Relaxed structures: P63/mmc Mg(0001) on P63/mmc Ti3AlC2(0001)

1 cell of Mg(0001) on 1 of Ti3AlC2(0001), with [1-210] along [11-20]; the film is strained by −2.4% and −2.4% in the plane and +1.2% along its normal. The learned potential PET-MAD placed the film on the substrate, for up to three pairs of terminations. DFT then relaxed up to 6 Å on each side of the interface, with the rest of the substrate held and the rest of the film rigid, and the same atoms of each slab alone.

The interface (Al2C4Mg5Ti6), relaxed in r2SCAN+rVV10:
17
Lattice="3.0669 0 0 -1.5335 2.6561 0 0 0 43.2" pbc="T T F"
Al -1.53 2.655 6.994
Ti -0.001 1.77 9.233
C 1.533 0.884 10.321
Ti 3.065 0 11.602
C 0 1.771 12.89
Ti 1.534 0.885 13.969
Al 0 0 16.249
Ti 1.534 0.885 18.53
C -0.001 1.771 19.603
Ti 3.065 0.001 20.886
C 1.53 0.888 22.192
Ti -0.007 1.775 23.24
Mg -1.522 2.651 25.774
Mg 0.017 1.763 28.356
Mg -1.508 2.644 30.928
Mg 0.027 1.759 33.551
Mg -1.508 2.644 36.197

The strained slab of P63/mmc Mg(0001) alone (Mg5), relaxed in r2SCAN+rVV10:
5
Lattice="3.0669 0 0 -1.5335 2.6561 0 0 0 24" pbc="T T F"
Mg -1.529 2.652 6.737
Mg 0.003 1.771 9.382
Mg -1.525 2.654 11.994
Mg 0.011 1.769 14.617
Mg -1.525 2.655 17.263

The interface (Al2C4Mg5Ti6), relaxed in r2SCAN+rVV10:
17
Lattice="3.0669 0 0 -1.5335 2.6561 0 0 0 43.2" pbc="T T F"
Ti 1.532 0.886 7.101
C 0 1.771 8.14
Ti 3.065 0.001 9.458
C 1.535 0.886 10.736
Ti 0 1.771 11.808
Al 0 0 14.089
Ti 0 1.771 16.369
C 1.534 0.885 17.448
Ti -1.532 2.656 18.735
C 0.003 1.769 20.022
Ti 1.537 0.884 21.103
Al 0 0.001 23.318
Mg 1.533 0.888 25.654
Mg -0.002 0.006 28.251
Mg 1.536 0.89 30.836
Mg 0.005 0.005 33.459
Mg 1.536 0.89 36.105
